Relaxed point defects in NbN (Fm-3m)

Each is one defect in a periodic cell, named by the atoms that it adds and removes. Nearby atoms may have rearranged, and its site needn't be the most stable one. Unless it was free, the lattice is the bulk crystal's, which may come from another functional.

One N vacancy (N26Nb27), relaxed in r2SCAN:
53
Lattice="6.6167 0 -6.6167 -6.6167 -6.6167 0 0 6.6167 -6.6167" pbc="T T T"
Nb 2.206 2.206 -13.077
N -0.005 -0.005 -11.028
Nb 2.206 0.157 -11.028
Nb 0.157 2.206 -11.028
Nb 4.254 2.206 -11.028
Nb 2.206 4.254 -11.028
N 4.416 4.416 -11.028
Nb 2.206 2.206 -8.979
Nb -2.184 -2.184 -8.801
N 0.016 -2.222 -8.838
N -2.222 0.016 -8.838
Nb -0.021 -0.021 -8.801
N 2.206 -0.005 -8.817
N -0.005 2.206 -8.817
N 4.416 2.206 -8.817
N 2.206 4.416 -8.817
N 2.206 2.206 -6.697
N -0.005 -4.411 -6.622
N -2.222 -2.222 -6.601
Nb -0.021 -2.184 -6.638
N 2.206 -2.2 -6.622
N -4.411 -0.005 -6.622
Nb -2.184 -0.021 -6.638
N 0.016 0.016 -6.601
Nb 2.206 0.02 -6.596
N 4.395 0.016 -6.601
N -2.2 2.206 -6.622
Nb 0.02 2.206 -6.596
Nb 4.391 2.206 -6.596
N 0.016 4.395 -6.601
Nb 2.206 4.391 -6.596
N -2.125 -4.411 -4.411
Nb -2.226 -2.226 -4.411
N -0.005 -2.2 -4.411
N -4.411 -2.125 -4.411
N 2.206 -0.08 -4.411
N -2.2 -0.005 -4.411
Nb 0.02 0.02 -4.411
Nb 4.391 0.02 -4.411
N -0.08 2.206 -4.411
Nb 2.206 2.206 -4.411
Nb 0.02 4.391 -4.411
Nb -2.226 -4.411 -2.226
Nb -4.411 -2.226 -2.226
N -2.222 -2.222 -2.222
Nb -0.021 -2.184 -2.184
Nb -2.184 -0.021 -2.184
N 0.016 0.016 -2.222
Nb 2.206 0.02 -2.226
Nb 0.02 2.206 -2.226
N -4.411 -4.411 -2.125
Nb -2.184 -2.184 -0.021
Nb -0.021 -0.021 -0.021
